Relaxed structures: Al0.8125Ga0.1875N/AlN on AlN(0001)

Each layer is strained to the substrate's lattice, and an alloy is one quasirandom cell.

A superlattice of the two layers (Al45Ga3N48), relaxed in r2SCAN:
96
Lattice="6.204 0 0 -3.102 5.3728 0 0 0 29.9941" pbc="T T T"
N -0.001 1.791 0.657
N 3.102 1.791 0.654
N -1.551 4.477 0.657
N 1.55 4.477 0.658
Al 1.552 0.896 1.247
Al 4.651 0.896 1.249
Al 3.101 3.58 1.249
Al 0 3.582 1.251
N 1.553 0.897 3.142
N 4.65 0.896 3.147
N 3.101 3.579 3.147
N 0 3.582 3.15
Al 0.001 1.788 3.735
Al 3.1 1.79 3.746
Al -1.553 4.479 3.735
Al 1.552 4.478 3.739
N 0.002 1.753 5.628
N -1.583 4.498 5.628
N 1.582 4.495 5.636
N 3.099 1.789 5.655
Al 4.654 0.897 6.242
Al 3.104 3.582 6.242
Al 1.548 0.894 6.251
Ga -0.003 3.58 6.263
N 4.689 0.916 8.138
N 3.138 3.602 8.138
N 1.517 0.876 8.16
N -0.032 3.563 8.224
Al 0.002 1.784 8.796
Ga 3.103 1.791 8.791
Al -1.556 4.483 8.796
Ga 1.56 4.482 8.805
N 0 1.787 10.704
N -1.554 4.479 10.704
N 3.103 1.792 10.757
N 1.555 4.48 10.766
Al 1.547 0.893 11.316
Al 4.659 0.9 11.329
Al -0.006 3.579 11.309
Al 3.109 3.585 11.329
N 1.549 0.894 13.216
N 4.656 0.898 13.224
N -0.003 3.58 13.212
N 3.106 3.583 13.224
Al 0.001 1.792 13.815
Al 3.102 1.791 13.811
Al -1.549 4.478 13.815
Al 1.55 4.477 13.807
N 0.001 1.792 15.711
N 3.101 1.791 15.708
N -1.55 4.478 15.711
N 1.55 4.477 15.706
Al 1.551 0.896 16.303
Al 4.653 0.895 16.3
Al 0.001 3.582 16.303
Al 3.102 3.582 16.3
N 1.551 0.895 18.201
N 4.653 0.895 18.199
N 0 3.582 18.201
N 3.102 3.582 18.199
Al 0 1.791 18.793
Al 3.102 1.791 18.793
Al -1.551 4.477 18.793
Al 1.551 4.477 18.793
N 0 1.791 20.691
N 3.102 1.791 20.691
N -1.551 4.477 20.691
N 1.551 4.477 20.691
Al 1.551 0.895 21.284
Al 4.653 0.895 21.284
Al 0 3.582 21.284
Al 3.102 3.582 21.284
N 1.551 0.895 23.182
N 4.653 0.895 23.182
N 0 3.582 23.182
N 3.102 3.582 23.182
Al 0 1.791 23.775
Al 3.102 1.791 23.775
Al -1.551 4.477 23.775
Al 1.551 4.477 23.775
N -0.001 1.791 25.673
N 3.102 1.791 25.673
N -1.552 4.477 25.673
N 1.551 4.477 25.672
Al 1.55 0.895 26.266
Al 4.653 0.895 26.265
Al 0 3.582 26.266
Al 3.101 3.582 26.265
N 1.55 0.895 28.162
N 4.653 0.895 28.162
N 0 3.582 28.162
N 3.101 3.582 28.162
Al -0.001 1.791 28.755
Al 3.102 1.791 28.753
Al -1.551 4.477 28.755
Al 1.55 4.477 28.754
